Relaxed structures: Fd-3m PrMg2(111) on P63mc GaN(10-10)

1 cell of PrMg2(111) on 2 of GaN(10-10), with [1-10] along [1-21-3]; the film is strained by +3.6% and −2.6% in the plane and −0.3% along its normal. The learned potential PET-MAD placed the film on the substrate, for up to three pairs of terminations. DFT then relaxed up to 6 Å on each side of the interface, with the rest of the substrate held and the rest of the film rigid, and the same atoms of each slab alone.

The interface (28 Ga, 12 Mg, 28 N and 6 Pr atoms), relaxed in r2SCAN+rVV10:
74
Lattice="3.1824 5.1828 0 -3.1824 5.1828 0 0 0 46.08" pbc="T T F"
N 0 3.224 6.954
N 0 8.407 6.954
Ga -0.001 5.015 7.217
Ga -0.001 10.198 7.217
Ga -1.59 2.605 7.758
Ga 1.593 2.605 7.758
N -1.592 5.841 7.832
N 1.591 5.841 7.832
N -1.59 3.223 9.678
N 1.592 3.223 9.678
Ga -1.592 5.163 9.732
Ga 1.59 5.163 9.732
N -0.002 0.646 10.596
Ga 0.001 2.606 10.586
N -0.002 5.829 10.596
Ga 0.001 7.788 10.586
Ga 0 0 12.435
N 0 3.23 12.435
Ga 0 5.183 12.435
N 0 8.413 12.435
Ga -1.591 2.591 13.353
Ga 1.591 2.591 13.353
N -1.591 5.822 13.353
N 1.591 5.822 13.353
N -1.591 3.23 15.191
N 1.591 3.23 15.191
Ga -1.591 5.183 15.191
Ga 1.591 5.183 15.191
N 0 0.639 16.11
Ga 0 2.591 16.11
N 0 5.822 16.11
Ga 0 7.774 16.11
Ga 0 0 17.947
N 0 3.23 17.947
Ga 0 5.183 17.947
N 0 8.413 17.947
Ga -1.591 2.591 18.866
Ga 1.591 2.591 18.866
N -1.591 5.822 18.866
N 1.591 5.822 18.866
N -1.582 3.236 20.702
N 1.581 3.236 20.702
Ga -1.604 5.184 20.695
Ga 1.603 5.184 20.695
N -0.001 0.638 21.644
Ga -0.001 2.594 21.649
N 0 5.844 21.569
Ga -0.001 7.788 21.596
Ga -0.001 5.248 23.37
N -0.001 8.373 23.432
N -0.001 3.278 23.485
Ga -0.001 10.325 23.488
N -1.597 5.776 24.448
N 1.595 5.776 24.448
Ga -1.56 7.769 24.449
Ga 1.558 7.769 24.448
Pr -0.002 4.582 26.168
Pr -0.003 1.066 26.599
Mg -0.003 8.057 26.82
Mg -1.567 3.659 29.178
Mg 1.559 3.658 29.179
Mg -0.003 6.255 29.163
Pr -0.004 1.017 30.949
Mg -0.006 4.476 31.644
Pr -0.001 7.978 32.275
Mg 0.001 2.749 34.145
Mg -1.596 5.34 34.149
Mg 1.59 5.335 34.142
Pr -0.01 7.889 36.086
Mg -0.008 1.034 36.627
Pr -0.011 4.53 37.292
Mg -1.615 7.097 39.093
Mg 1.595 7.101 39.091
Mg -0.012 9.691 39.073

The strained slab of Fd-3m PrMg2(111) alone (12 Mg and 6 Pr atoms), relaxed in r2SCAN+rVV10:
18
Lattice="3.1824 5.1828 0 -3.1824 5.1828 0 0 0 25.92" pbc="T T F"
Pr -0.007 4.643 6.513
Mg -0.007 8.142 6.845
Pr -0.006 1.243 7.632
Mg -1.594 3.785 9.436
Mg 1.582 3.785 9.437
Mg -0.006 6.386 9.441
Pr -0.008 1.12 11.34
Mg -0.007 4.636 11.952
Pr -0.001 8.138 12.583
Mg 0.001 2.909 14.454
Mg -1.596 5.499 14.457
Mg 1.59 5.495 14.451
Pr -0.01 8.048 16.394
Mg -0.008 1.194 16.935
Pr -0.012 4.69 17.601
Mg -1.616 7.257 19.401
Mg 1.595 7.26 19.4
Mg -0.012 9.85 19.382

The interface (28 Ga, 12 Mg, 28 N and 6 Pr atoms), relaxed in r2SCAN+rVV10:
74
Lattice="3.1824 5.1828 0 -3.1824 5.1828 0 0 0 46.08" pbc="T T F"
N 0 3.224 6.916
N 0 8.407 6.916
Ga -0.001 5.015 7.18
Ga -0.001 10.198 7.18
Ga -1.59 2.605 7.721
Ga 1.593 2.605 7.721
N -1.592 5.841 7.795
N 1.591 5.841 7.795
N -1.59 3.223 9.641
N 1.592 3.223 9.641
Ga -1.592 5.163 9.695
Ga 1.59 5.163 9.695
Ga 0.001 2.606 10.549
Ga 0.001 7.788 10.549
N -0.002 0.646 10.559
N -0.002 5.829 10.559
Ga 0 0 12.397
N 0 3.23 12.397
Ga 0 5.183 12.397
N 0 8.413 12.397
Ga -1.591 2.591 13.316
Ga 1.591 2.591 13.316
N -1.591 5.822 13.316
N 1.591 5.822 13.316
N -1.591 3.23 15.154
N 1.591 3.23 15.154
Ga -1.591 5.183 15.154
Ga 1.591 5.183 15.154
N 0 0.639 16.072
Ga 0 2.591 16.072
N 0 5.822 16.072
Ga 0 7.774 16.072
Ga 0 0 17.91
N 0 3.23 17.91
Ga 0 5.183 17.91
N 0 8.413 17.91
Ga -1.591 2.591 18.828
Ga 1.591 2.591 18.828
N -1.591 5.822 18.828
N 1.591 5.822 18.828
N -1.593 3.239 20.668
N 1.593 3.239 20.668
Ga -1.591 5.189 20.659
Ga 1.592 5.189 20.659
N 0 0.651 21.56
Ga 0 2.599 21.579
N 0 5.837 21.558
Ga 0 7.782 21.589
Ga 0 0.027 23.4
N 0.001 3.273 23.415
Ga 0 5.232 23.399
N 0.001 8.436 23.441
N -1.597 5.862 24.289
N 1.598 5.862 24.289
Ga -1.555 2.617 24.377
Ga 1.556 2.618 24.377
Mg -1.56 5.154 26.182
Mg 1.559 5.155 26.182
Mg 0 7.786 26.658
Pr 0 2.699 27.94
Mg 0.001 9.704 28.792
Pr 0.004 6.086 29.499
Mg 0.006 1.011 31.242
Mg -1.588 3.607 31.239
Mg 1.591 3.603 31.246
Pr 0.001 6.249 33.109
Mg -0.001 2.74 33.74
Pr 0.004 9.603 34.371
Mg 0.006 4.439 36.265
Mg -1.575 7.042 36.255
Mg 1.581 7.041 36.261
Pr -0.004 9.727 38.138
Mg -0.001 6.095 38.866
Pr 0.006 2.482 39.175

The strained slab of Fd-3m PrMg2(111) alone (12 Mg and 6 Pr atoms), relaxed in r2SCAN+rVV10:
18
Lattice="3.1824 5.1828 0 -3.1824 5.1828 0 0 0 25.92" pbc="T T F"
Mg -1.612 5.351 6.496
Mg 1.619 5.351 6.498
Mg 0.004 7.952 6.503
Pr 0.004 2.763 8.395
Mg 0.005 9.666 8.977
Pr 0.008 6.165 9.469
Mg 0.014 1.036 11.467
Mg -1.58 3.632 11.464
Mg 1.599 3.628 11.471
Pr 0.009 6.274 13.335
Mg 0.006 2.764 13.966
Pr 0.012 9.627 14.597
Mg 0.013 4.464 16.49
Mg -1.567 7.066 16.48
Mg 1.589 7.066 16.487
Pr 0.003 9.752 18.364
Mg 0.007 6.12 19.091
Pr 0.014 2.506 19.401
